Relaxed structures: amorphous SiO2/HfO2 with an oxide layer of 75% Ge and 25% Ga

Each slab has the added oxide between SiO2 below and HfO2 above. Learned potentials melted, quenched and relaxed it. DFT then relaxed only its middle, for up to 12 steps.

A slab (Ga2Ge6Hf24O111Si24), relaxed in r2SCAN:
167
Lattice="10.5 0 0 0 10.5 0 0 0 29" pbc="T T F"
O 3.003 5.303 5.224
O 2.218 7.992 5.257
O 0.328 6.162 5.457
O 0.389 10.054 5.494
O 3.007 0.001 5.787
O 3.948 2.685 5.777
Si 1.937 6.441 5.762
O 8.006 0.011 5.915
O 5.602 4.932 6.004
O 9.13 8.247 5.983
Si 1.809 9.397 6.019
Si 4.059 4.326 6.07
O 8.254 5.712 6.221
Si 9.542 6.713 6.335
Si 9.46 9.825 6.278
Si 3.913 1.186 6.496
O 5.473 0.71 6.652
Si 6.841 5.403 7.001
Si 6.946 0.243 7.158
O 2.064 6.485 7.387
O 3.537 4.511 7.55
O 1.465 8.93 7.582
O 6.519 6.773 7.824
O 9.767 10.467 7.768
O 3.166 1.264 7.942
O 10.076 6.903 7.861
O 6.835 9.361 8.028
O 7.665 1.368 8.109
O 7.048 4.171 8.056
Si 1.074 7.456 8.222
Si 9.141 1.09 8.784
Si 6.793 7.977 8.883
O 10.055 2.446 9.02
Si 3.557 3.891 9.074
O 1.935 3.915 9.437
Si 3.111 1.098 9.52
Si 6.446 4.202 9.645
O 4.875 4.679 9.643
O 3.983 2.45 9.787
O 1.508 7.473 9.751
O 8.124 8.105 9.81
O 5.468 8.168 9.827
Si 0.866 2.771 9.96
O 3.597 10.147 9.983
O 1.612 1.338 10.065
O 8.927 0.243 10.162
O 6.866 2.764 10.256
O 5.977 0.134 10.715
Si 4.895 9.437 10.652
O 7.021 5.28 10.755
Si 8.773 9.247 10.821
Si 0.849 7.559 11.217
O 10.261 8.727 11.23
O 0.118 6.125 11.394
Ge 6.334 1.65 11.475
O 0.432 3.235 11.461
O 4.452 8.89 12.105
O 4.99 2.465 12.199
O 7.916 9.437 12.167
Ge 10.376 4.673 12.264
Si 7.5 5.406 12.302
O 2.009 7.827 12.311
O 8.699 4.334 12.527
O 7.923 6.887 12.63
O 4.148 6.315 12.674
O 7.431 1.458 12.771
O 2.534 1.677 12.788
Si 3.523 7.821 12.887
O 10.017 0.772 13.015
Si 3.901 2.306 13.368
Ga 0.975 1.584 13.595
O 6.452 4.951 13.601
Si 8.557 0.803 13.716
Ga 7.75 8.374 13.651
O 0.738 4.759 13.781
O 3.63 3.85 13.867
Ge 4.666 5.209 13.898
O 3.657 8.139 14.451
O 4.459 1.404 14.554
O 8.35 9.893 14.608
O 8.502 1.875 14.965
O 8.981 5.947 15.007
O 6.779 7.596 15.1
Ge 0.191 5.701 15.152
O 0.842 7.333 15.166
O 0.854 2.067 15.302
O 4.925 5.821 15.541
Hf 7.189 5.627 15.691
O 6.003 10.047 15.769
Hf 4.936 8.292 15.934
Hf 9.759 2.468 16.309
Hf 4.811 1.22 16.447
O 0.582 4.628 16.502
Ge 0.291 8.331 16.528
O 4.845 3.302 16.582
O 3.752 9.853 16.557
O 8.274 4.089 16.741
O 9.083 8.386 16.724
O 1.161 9.84 16.671
Hf 7.755 9.999 16.778
O 9.341 0.701 17.267
Si 2.51 10.157 17.534
O 6.488 5.905 17.616
O 6.48 1.246 17.652
O 2.903 1.255 17.703
Hf 4.611 4.892 17.659
O 4.477 7.562 17.765
O 2.748 5.705 17.884
O 0.806 7.303 17.873
Ge 1.036 5.168 18.223
O 6.86 8.877 18.172
O 9.673 2.83 18.413
Si 8.666 4.117 18.362
O 9.709 5.383 18.602
O 2.581 9.27 18.873
O 1.593 3.713 19.001
O 4.551 3.558 19.167
Hf 6.289 7.328 19.174
Hf 2.897 7.358 19.227
O 9.823 9.361 19.215
Hf 9.789 0.86 19.295
O 7.392 3.889 19.277
Hf 6.254 2.188 19.467
Hf 2.846 2.307 19.521
Hf 9.85 7.462 19.476
O 1.176 1.092 19.936
O 1.156 6.359 19.945
O 4.584 6.404 19.916
O 8.037 6.737 19.898
O 4.574 1.134 19.98
O 7.943 1.061 19.981
O 2.825 2.33 21.598
O 6.322 2.331 21.594
O 9.823 2.333 21.595
O 2.825 7.578 21.581
O 6.328 7.582 21.58
O 9.831 7.579 21.578
O 2.828 5.049 21.78
O 6.326 5.052 21.773
O 9.827 5.051 21.778
O 2.826 10.303 21.785
O 6.325 10.305 21.789
O 9.828 10.305 21.782
Hf 1.077 0.919 22.077
Hf 4.575 0.92 22.081
Hf 8.077 0.92 22.078
Hf 1.078 6.166 22.061
Hf 4.577 6.168 22.06
Hf 8.077 6.169 22.059
Hf 2.827 3.584 23.179
Hf 6.326 3.587 23.174
Hf 9.825 3.585 23.177
Hf 2.826 8.827 23.169
Hf 6.327 8.829 23.17
Hf 9.828 8.828 23.166
O 1.076 7.53 23.537
O 4.58 7.535 23.532
O 8.079 7.536 23.532
O 1.072 2.285 23.551
O 4.578 2.289 23.554
O 8.074 2.291 23.55
O 1.077 4.728 23.595
O 4.578 4.733 23.595
O 8.073 4.734 23.593
O 1.076 9.972 23.598
O 4.573 9.976 23.604
O 8.079 9.977 23.599

A slab (Ga2Ge6Hf24O111Si24), relaxed in r2SCAN:
167
Lattice="10.5 0 0 0 10.5 0 0 0 29" pbc="T T F"
O 5.545 3.432 5.324
O 0.218 3.483 5.319
O 7.656 1.917 5.393
O 2.867 2.865 5.357
O 0.972 0.906 5.455
O 0.403 8.743 5.513
O 8.999 10.304 5.512
O 10.279 6.094 5.63
O 8.203 4.44 5.728
Si 1.363 2.436 5.846
Si 7.058 3.302 5.941
O 2.228 7.192 6.042
Si 0.024 10.211 6.034
Si 9.795 4.607 6.08
Si 4.264 2.882 6.203
Si 7.805 0.562 6.257
Si 0.621 7.326 6.253
O 6.435 10.212 6.253
O 4.045 9.175 6.503
O 4.459 1.349 6.732
Si 5.028 10.358 7.035
Si 3.308 7.849 7.051
O 4.31 6.599 7.341
O 1.403 2.57 7.467
O 6.815 3.069 7.511
O 4.238 3.925 7.461
O 10.083 4.404 7.691
O 0.079 10.281 7.671
O 8.265 0.832 7.802
O 0.199 7.421 7.837
O 2.075 5.135 7.872
Si 3.682 5.298 8.094
Si 1.043 3.939 8.267
O 2.537 8.238 8.44
O 5.268 10.115 8.615
Si 9.358 0.05 8.724
O 8.658 9.122 8.984
Si 6.607 3.172 9.092
Si 1.103 7.929 9.051
O 5.378 2.188 9.313
O 6.372 4.745 9.354
O 3.794 5.66 9.712
O 7.522 6.979 9.716
O 0.877 3.608 9.835
O 2.975 2.115 9.991
O 0.611 9.206 9.972
O 9.502 0.895 10.066
Si 8.005 8.41 10.249
Si 5.252 9.572 10.155
O 7.581 2.733 10.325
O 0.911 6.908 10.353
O 4.412 8.202 10.365
Si 6.939 5.72 10.507
Si 4.456 1.838 10.553
O 6.748 9.296 10.741
Si 1.749 2.701 10.842
Si 4.255 6.678 10.927
O 4.642 0.302 11.023
Si 0.246 8.153 11.203
O 8.082 5.012 11.416
O 5.709 6.17 11.445
O 9.135 8.137 11.405
O 1.077 1.383 11.487
Si 9.983 1.252 11.556
Si 8.068 3.42 11.718
O 4.724 2.908 11.755
O 9.487 2.722 12.002
O 2.24 3.592 12.097
O 3.312 6.708 12.248
O 1.012 8.568 12.549
O 9.575 0.129 12.649
Si 3.611 3.275 12.886
O 7.2 3.16 13.064
Ge 0.225 9.712 13.601
O 3.563 1.929 13.803
O 3.903 4.52 13.858
Ge 3.137 6.115 13.896
O 1.418 6.03 14.261
O 1.163 0.26 14.633
O 6.429 5.473 14.605
Ge 7 3.824 14.661
O 10.117 8.687 14.914
O 6.602 8.27 15.042
O 8.964 6.438 15.225
Ge 4.358 1.921 15.33
O 3.837 6.893 15.298
O 5.833 2.794 15.45
Ge 7.282 6.721 15.489
Hf 0.365 6.711 15.743
O 8.329 3.739 15.77
O 4.665 0.284 15.968
Ga 5.868 9.361 16.233
O 1.688 8.164 16.32
Hf 0.519 9.932 16.327
O 3.207 2.371 16.576
O 9.437 0.434 16.854
O 1.733 5.723 17.181
Hf 3.241 7.151 17.186
O 7.114 6.566 17.28
O 0.142 2.88 17.534
Hf 8.93 3.849 17.619
O 4.59 8.868 17.601
O 7.106 9.696 17.619
O 9.767 5.8 17.74
O 4.441 5.509 17.828
O 9.927 8.581 17.766
Hf 3.7 0.508 17.966
O 1.79 10.156 17.994
O 5.128 2.099 18.107
O 8.044 2.096 18.19
Hf 3.599 3.644 18.215
Ge 8.458 0.367 18.296
Ga 8.66 7.268 18.289
O 2.659 1.866 19.004
O 7.308 4.284 18.986
O 2.012 7.464 19.079
Hf 0.825 5.721 19.163
Hf 5.961 5.835 19.214
Hf 0.758 2.367 19.298
Hf 0.714 8.958 19.33
Hf 6.481 2.423 19.45
O 2.054 4.154 19.398
Hf 6 9.097 19.364
O 7.319 7.481 19.545
O 10.046 0.432 19.592
O 4.566 0.083 19.725
O 7.295 0.35 19.74
O 4.888 3.95 19.821
O 9.995 3.974 19.777
O 4.791 7.431 19.819
O 10.014 7.327 19.861
O 0.661 2.167 21.441
O 5.91 2.166 21.439
O 0.663 5.668 21.442
O 5.913 5.668 21.441
O 0.662 9.166 21.44
O 5.912 9.166 21.441
O 3.383 2.165 21.635
O 8.634 2.164 21.634
O 3.383 5.663 21.636
O 8.634 5.663 21.636
O 3.384 9.162 21.636
O 8.633 9.164 21.636
Hf 4.497 0.414 21.923
Hf 9.747 0.414 21.923
Hf 4.497 3.913 21.924
Hf 9.749 3.913 21.924
Hf 4.498 7.413 21.925
Hf 9.748 7.415 21.924
Hf 1.912 2.162 23.024
Hf 7.161 2.162 23.024
Hf 1.912 5.662 23.027
Hf 7.162 5.662 23.026
Hf 1.912 9.161 23.026
Hf 7.162 9.162 23.024
O 0.616 0.416 23.398
O 3.057 0.412 23.447
O 5.865 0.417 23.397
O 8.307 0.412 23.447
O 0.615 3.916 23.398
O 3.058 3.912 23.45
O 5.866 3.916 23.396
O 8.308 3.912 23.449
O 0.615 7.417 23.4
O 3.056 7.41 23.449
O 5.865 7.416 23.4
O 8.306 7.412 23.448

A slab (Ga2Ge6Hf24O111Si24), relaxed in r2SCAN:
167
Lattice="10.5 0 0 0 10.5 0 0 0 29" pbc="T T F"
O 1.528 5.65 5.38
O 10.086 7.745 5.479
O 4.692 8.739 5.52
O 2.846 0.21 5.628
O 2.357 2.89 5.581
O 7.409 8.107 5.567
O 0.362 1.265 5.655
O 3.949 4.829 6.005
O 2.122 8.178 5.999
O 8.904 10.155 6.049
Si 1.901 1.433 6.143
Si 2.369 4.428 6.135
Si 0.961 7.053 6.061
Si 8.849 8.543 6.2
Si 3.306 9.261 6.227
O 8.444 2.309 6.28
O 6.804 4.389 6.293
Si 5.981 8.136 6.331
Si 9.491 1.085 6.5
Si 5.364 5.053 6.774
O 5.612 6.641 6.814
Si 8.04 3.655 7.104
O 9.398 4.539 7.356
O 1.598 4.3 7.59
O 0.579 6.617 7.578
O 6.166 9.104 7.639
O 1.927 1.31 7.776
O 8.875 8.168 7.774
O 3.611 9.394 7.826
O 9.86 1.13 8.088
Si 0.256 5.11 8.094
O 5.057 4.369 8.205
O 7.438 3.297 8.581
Si 4.966 9.235 8.717
Si 0.757 1.27 8.892
Si 6.403 4.362 9.202
O 7.058 5.869 9.286
Si 9.485 8.854 9.268
O 0.309 9.828 9.253
O 5.086 0.098 9.603
O 4.763 7.846 9.552
O 0.129 4.833 9.672
O 9.405 7.324 9.952
O 0.959 2.146 10.163
O 3.87 2.529 10.298
Si 8.035 6.541 10.413
O 8.461 9.598 10.401
O 4.034 5.341 10.54
Si 4.108 0.934 10.601
O 2.701 0.096 10.66
O 6.061 3.795 10.654
Si 3.996 6.968 10.677
O 2.391 7.233 10.659
Si 4.487 3.86 11.046
Si 10.073 4.846 11.198
O 8.529 5.263 11.269
O 7.244 7.552 11.388
Si 0.938 2.443 11.785
Si 7.863 9 11.813
O 10.137 3.399 11.919
O 0.405 5.967 12.016
Si 1.425 7.193 11.958
O 0.802 8.695 11.992
O 4.689 0.935 12.081
O 4.6 7.501 12.085
Ge 1.834 10.1 12.118
O 2.157 3.341 12.314
O 0.846 0.989 12.517
O 6.694 9.862 12.505
O 4.592 3.905 12.672
O 8.974 8.794 13.018
Si 5.874 0.615 13.115
O 6.821 1.885 13.248
O 2.3 6.957 13.34
O 3.003 9.622 13.347
Ge 3.722 8.02 13.511
Ga 6.115 3.458 13.714
Hf 2.946 3.814 14.137
O 7.597 4.338 14.222
O 5.073 0.375 14.514
Ge 9.188 8.205 14.626
O 4.753 7.712 14.829
O 1.987 2.369 14.953
O 10.215 6.685 14.968
O 7.774 7.212 14.971
O 4.774 3.678 15.071
O 2.109 5.158 15.307
Hf 8.389 5.315 15.598
Ge 1.298 6.571 15.866
O 9.687 9.252 15.866
Si 5.582 0.394 16.063
O 6.538 9.605 16.104
Ga 0.75 2.457 16.206
Hf 6.141 7.692 16.231
O 2.301 7.953 16.161
O 9.924 3.787 16.265
O 6.202 1.848 16.385
O 6.47 5.526 16.424
Hf 5.568 3.686 16.946
O 4.364 0.129 17.216
O 0.729 0.995 17.299
O 0.643 6.098 17.505
O 3.856 2.694 17.58
O 8.231 0.515 17.704
O 8.497 5.143 17.716
O 4.752 7.921 17.749
O 7.781 7.927 17.726
Hf 2.898 9.147 17.732
O 4.156 5.071 17.818
Hf 9.385 9.443 17.866
O 1.28 3.549 17.953
Ge 10.08 4.361 18.07
O 0.903 8.915 18.137
Ge 2.923 3.948 18.56
O 6.224 2.845 18.819
O 9.623 2.843 19.001
Hf 4.473 1.381 19.099
Hf 8.109 6.579 19.132
Hf 0.908 1.589 19.184
Hf 7.822 1.623 19.186
Hf 4.391 6.573 19.161
Hf 0.88 7.182 19.274
O 2.823 7.906 19.334
O 2.764 0.167 19.386
O 9.548 8.002 19.481
O 9.966 5.452 19.634
O 6.253 5.887 19.625
O 9.851 0.289 19.668
O 6.187 0.36 19.689
O 2.608 5.406 19.657
O 2.811 2.675 19.797
O 0.994 1.398 21.305
O 4.495 1.397 21.308
O 7.998 1.4 21.307
O 0.998 6.647 21.305
O 4.496 6.647 21.302
O 7.996 6.649 21.305
O 1 4.121 21.501
O 4.498 4.12 21.502
O 7.998 4.122 21.5
O 1.002 9.372 21.503
O 4.498 9.37 21.503
O 7.998 9.373 21.502
Hf 2.749 5.235 21.789
Hf 6.248 5.236 21.788
Hf 9.749 5.236 21.787
Hf 2.751 10.486 21.793
Hf 6.248 10.486 21.792
Hf 9.75 10.485 21.79
Hf 0.999 2.649 22.89
Hf 4.499 2.65 22.892
Hf 7.999 2.65 22.89
Hf 1 7.899 22.889
Hf 4.498 7.898 22.889
Hf 7.997 7.9 22.889
O 2.746 1.358 23.262
O 6.248 1.357 23.262
O 9.749 1.353 23.262
O 2.749 3.799 23.319
O 6.249 3.798 23.316
O 9.749 3.795 23.313
O 2.75 6.607 23.259
O 6.247 6.606 23.259
O 9.747 6.604 23.259
O 2.749 9.047 23.321
O 6.248 9.047 23.317
O 9.749 9.044 23.313

A slab (Ga2Ge6Hf24O111Si24), relaxed in r2SCAN:
167
Lattice="10.5 0 0 0 10.5 0 0 0 29" pbc="T T F"
O 2.196 9.582 5.2
O 3.457 1.497 5.34
O 4.907 9.695 5.359
O 2.229 6.995 5.485
O 3.56 4.339 5.583
O 10.252 8.343 5.716
Si 3.481 10.419 5.771
Si 1.383 8.343 5.919
O 7.583 8.795 5.971
Si 2.72 5.62 6.249
Si 3.714 2.834 6.269
Si 6.082 9.27 6.435
O 10.402 2.577 6.48
O 9.355 0.16 6.556
O 1.267 4.969 6.57
Si 9.071 9.065 6.627
O 5.261 2.635 6.79
Si 0.986 3.529 7.244
O 6.335 0.138 7.251
Si 9.438 1.567 7.336
O 5.471 8.047 7.299
O 2.467 2.821 7.366
O 3.37 10.364 7.411
O 7.912 2.169 7.489
O 3.667 6.087 7.496
O 1.453 8.596 7.525
Si 6.341 1.71 7.606
O 9.073 8.654 8.215
Si 4.519 7.212 8.308
Si 2.511 9.425 8.429
O 0.241 3.894 8.617
O 10.253 1.353 8.73
O 9.43 6.233 8.956
O 3.45 8.221 9.019
O 5.796 1.832 9.135
O 5.437 6.451 9.355
Si 9.589 7.764 9.474
O 1.788 10.312 9.542
Si 9.934 4.837 9.67
Si 0.522 0.717 9.982
O 7.734 0.431 10.141
O 8.684 3.933 10.15
O 0.582 7.924 10.072
Si 6.474 1.403 10.515
O 8.529 8.311 10.613
O 1.148 1.903 10.837
Si 5.486 6.205 10.934
O 10.076 10.364 11.011
O 0.156 5.215 11.105
Si 8.516 9.858 11.081
O 6.828 5.41 11.226
O 6.811 2.722 11.37
Si 7.674 4.07 11.406
O 4.224 5.292 11.376
O 5.605 0.539 11.579
O 5.479 7.609 11.714
Ga 1.232 8.268 11.719
O 2.933 8.748 12.036
O 3.039 3.052 12.109
Si 1.639 2.258 12.312
Si 3.42 4.555 12.552
O 7.812 9.944 12.554
Si 0.552 4.886 12.654
O 2.076 5.442 12.805
O 0.57 3.293 12.928
O 8.35 4.195 12.857
Ge 4.355 8.276 12.867
Si 6.338 0.047 12.954
O 0.311 7.891 13.128
O 1.686 0.959 13.291
O 8.061 7.047 13.609
O 5.282 9.548 13.639
O 4.256 4.458 13.928
O 10.288 5.487 13.97
O 6.611 1.225 14.054
Ge 8.372 5.415 14.136
O 4.192 7.207 14.238
Ga 9.397 8.149 14.221
O 3.882 1.852 14.452
Ge 2.53 0.857 14.812
Ge 4.848 5.753 14.912
O 6.574 5.311 14.952
O 9.837 9.699 15.001
Ge 5.423 1.641 15.239
O 2.755 9.687 15.245
O 8.702 4.36 15.617
Hf 0.592 5.939 15.933
O 9.34 7.052 15.919
O 1.645 4.244 15.991
O 1.902 7.373 16.086
O 1.516 1.567 16.162
O 5.763 3.106 16.195
Ge 7.153 4.263 16.443
Hf 10.406 0.025 16.616
O 5.011 0.646 16.584
O 4.548 5.886 16.603
Si 2.614 8.721 16.571
O 8.898 1.205 16.772
Si 1.667 3.036 17.05
O 3.935 8.396 17.541
O 7.087 5.728 17.576
O 1.826 9.602 17.678
O 10.495 5.893 17.839
O 9.742 8.927 17.787
O 3.128 3.075 17.864
Hf 8.826 7.097 17.937
O 0.327 3.241 17.991
O 7.375 3.303 18.012
Hf 5.389 6.986 18.037
O 6.999 8.224 18.007
Hf 5.147 1.831 18.226
O 0.176 0.785 18.673
O 6.768 0.799 18.735
Hf 8.819 1.726 18.666
O 3.944 0.659 19.205
Hf 3.371 9.358 19.396
Hf 0.209 4.615 19.527
O 1.973 5.613 19.457
O 5.201 5.622 19.459
Hf 3.342 4.263 19.637
Hf 7.104 4.557 19.613
O 8.746 5.678 19.578
Hf 7.117 9.523 19.605
Hf 10.42 9.576 19.599
O 5.264 3.108 19.927
O 5.191 8.467 19.905
O 8.722 0.227 20.028
O 8.752 8.242 20.008
O 8.77 3.191 20.107
O 1.667 8.582 20.106
O 1.726 3.196 20.18
O 3.478 4.296 21.72
O 6.98 4.298 21.719
O 10.479 4.297 21.719
O 3.475 9.544 21.7
O 6.977 9.545 21.703
O 10.479 9.546 21.701
O 3.483 1.772 21.909
O 6.982 1.774 21.911
O 10.48 1.774 21.91
O 3.48 7.02 21.904
O 6.979 7.019 21.902
O 10.479 7.019 21.902
Hf 1.732 2.888 22.205
Hf 5.231 2.888 22.206
Hf 8.73 2.89 22.205
Hf 1.73 8.137 22.185
Hf 5.23 8.136 22.185
Hf 8.73 8.135 22.186
Hf 3.481 0.298 23.288
Hf 6.982 0.299 23.29
Hf 10.481 0.299 23.288
Hf 3.479 5.556 23.299
Hf 6.979 5.556 23.3
Hf 10.479 5.555 23.298
O 1.731 1.449 23.725
O 5.233 1.449 23.727
O 8.731 1.448 23.727
O 1.728 4.264 23.674
O 5.229 4.264 23.674
O 8.728 4.264 23.674
O 1.729 6.705 23.719
O 5.229 6.706 23.721
O 8.729 6.705 23.72
O 1.731 9.511 23.654
O 5.228 9.511 23.652
O 8.733 9.509 23.653

A slab (Ga2Ge6Hf24O111Si24), relaxed in r2SCAN:
167
Lattice="10.5 0 0 0 10.5 0 0 0 29" pbc="T T F"
O 2.8 1.732 5.159
O 3.78 4.45 5.252
O 2.109 9.531 5.392
O 5.702 6.305 5.507
O 2.849 6.98 5.584
Si 3.501 2.99 5.941
Si 4.111 5.93 5.903
O 8.087 7.658 5.978
Si 2.239 0.499 6.09
Si 1.842 8.138 6.233
O 0.204 7.961 6.29
O 4.866 2.257 6.431
O 8.111 5.045 6.38
Si 7.133 6.383 6.38
O 0.777 1.049 6.517
O 9.102 10.183 6.495
Si 9.228 8.556 6.747
O 8.94 2.442 6.804
Si 9.775 1.052 7.104
O 2.535 3.349 7.206
O 3.264 0.193 7.371
Si 8.142 3.76 7.405
O 4.159 5.885 7.527
O 6.579 3.515 7.683
O 2.259 8.384 7.802
Si 5.511 2.351 7.906
O 6.653 6.576 7.922
O 4.837 8.443 7.936
O 8.918 8.432 8.338
Si 3.508 9.333 8.265
Si 5.133 6.892 8.37
O 6.283 1.079 8.552
O 9.939 0.973 8.724
Si 2.794 3.078 8.775
O 8.663 4.085 8.916
O 4.367 2.756 8.975
O 1.872 1.835 9.221
O 3.592 9.748 9.791
Si 0.471 1.427 9.89
O 2.445 4.244 9.857
O 4.889 6.703 9.93
Si 8.415 8.699 9.852
Si 6.8 0.933 10.093
O 7.807 10.181 10.096
Si 8.788 3.401 10.387
O 7.279 7.663 10.356
O 7.557 2.316 10.522
O 10.223 2.678 10.573
O 9.679 8.476 10.826
O 0.797 0.293 10.979
O 5.498 0.647 11.054
Si 5.876 7.333 11.064
Si 4.368 9.965 11.193
Si 2.235 4.483 11.453
O 8.811 4.537 11.559
O 0.881 5.333 11.647
O 5.18 8.656 11.662
O 3.535 5.223 12.087
O 6.015 6.206 12.179
O 3.138 10.192 12.204
O 1.986 3.148 12.33
O 5.651 3.623 12.297
Si 9.836 8.286 12.42
Si 1.523 10.34 12.354
Si 10.005 5.201 12.503
Si 4.998 5.08 12.749
O 0.779 8.96 12.818
O 9.68 6.746 12.86
O 8.292 2.039 13.157
O 8.6 8.98 13.215
Ge 6.851 2.986 13.36
O 1.372 0.967 13.498
Si 2.154 2.367 13.732
O 3.764 2.116 13.772
O 10.171 4.417 13.904
O 7.365 4.417 14.297
O 4.981 5.244 14.357
Ga 8.464 0.996 14.674
O 6.283 1.982 14.706
O 6.74 7.377 14.705
Ge 7.923 8.634 14.811
O 9.968 0.037 15.007
Ge 4.697 1.421 15.029
O 4.359 10.2 15.114
O 1.784 2.99 15.182
Ga 8.974 4.101 15.21
Ge 6.426 5.761 15.32
O 7.3 10.177 15.272
O 8.9 2.409 16.021
O 9.114 8.105 16.076
O 2.174 8.483 16.125
O 8.222 5.502 16.224
Hf 0.304 9.465 16.305
Ge 3.223 9.831 16.382
O 1.903 0.52 16.597
O 4.3 2.005 16.648
O 5.378 6.053 16.747
Hf 2.138 2.555 17.096
Hf 8.99 6.727 17.704
O 2.747 4.511 17.838
Hf 8.773 1.638 17.92
O 6.908 2.809 17.919
O 0.353 7.903 17.896
O 4.077 9.988 17.922
O 10.062 10.446 17.899
O 10.49 5.4 18.046
O 0.372 2.652 18.119
O 7.115 0.325 18.164
Hf 5.305 1.436 18.446
Hf 1.823 6.466 18.385
Ge 5.477 6.559 18.438
O 3.704 7.169 18.438
O 7.203 5.915 18.535
O 3.228 2.133 18.882
O 8.645 8.146 19.14
O 5.716 8.086 19.34
Hf 7.107 4.067 19.506
O 8.785 2.789 19.575
Hf 3.606 3.909 19.614
Hf 10.423 4.036 19.588
Hf 3.568 8.99 19.631
Hf 0.123 9.285 19.566
Hf 7.212 9.453 19.626
O 5.168 5.335 19.822
O 5.407 2.865 19.879
O 1.797 7.828 19.879
O 1.865 10.306 19.998
O 5.283 0.028 20.081
O 1.798 5.073 20.067
O 8.899 5.214 20.136
O 8.939 10.498 20.164
O 0.094 4.062 21.723
O 3.594 4.061 21.72
O 7.094 4.06 21.722
O 0.093 9.312 21.72
O 3.595 9.309 21.721
O 7.094 9.31 21.721
O 0.094 1.338 21.917
O 3.595 1.337 21.916
O 7.095 1.338 21.918
O 0.095 6.589 21.914
O 3.595 6.588 21.918
O 7.096 6.587 21.918
Hf 1.843 0.225 22.203
Hf 5.345 0.224 22.205
Hf 8.843 0.226 22.205
Hf 1.844 5.475 22.206
Hf 5.344 5.475 22.206
Hf 8.845 5.475 22.205
Hf 0.095 2.811 23.306
Hf 3.595 2.811 23.304
Hf 7.094 2.812 23.306
Hf 0.095 8.06 23.303
Hf 3.595 8.061 23.305
Hf 7.096 8.06 23.305
O 1.843 1.664 23.728
O 5.344 1.665 23.729
O 8.845 1.666 23.73
O 1.847 4.105 23.678
O 5.34 4.106 23.678
O 8.841 4.107 23.68
O 1.843 6.915 23.73
O 5.345 6.915 23.73
O 8.847 6.914 23.73
O 1.843 9.355 23.676
O 5.344 9.355 23.678
O 8.843 9.355 23.678
